Relaxed crystal structures

Ba6Ni25S27 (Pm-3m), relaxed in r2SCAN:
{"group": "Pm-3m", "cell": {"a": 10.02}, "sites": [["Ba", "6e", 0.3054, 0, 0], ["Ni", "1b", 0.5, 0.5, 0.5], ["Ni", "24m", 0.366, 0.366, 0.1404], ["S", "1a", 0, 0, 0], ["S", "6f", 0.2567, 0.5, 0.5], ["S", "8g", 0.2225, 0.2225, 0.2225], ["S", "12h", 0.2636, 0.5, 0]]}

UNi2Sn2 (I4/mmm), relaxed in r2SCAN:
{"group": "I4/mmm", "cell": {"a": 4.421, "c": 10.147}, "sites": [["U", "2a", 0, 0, 0], ["Ni", "4d", 0, 0.5, 0.25], ["Sn", "4e", 0, 0, 0.3621]]}
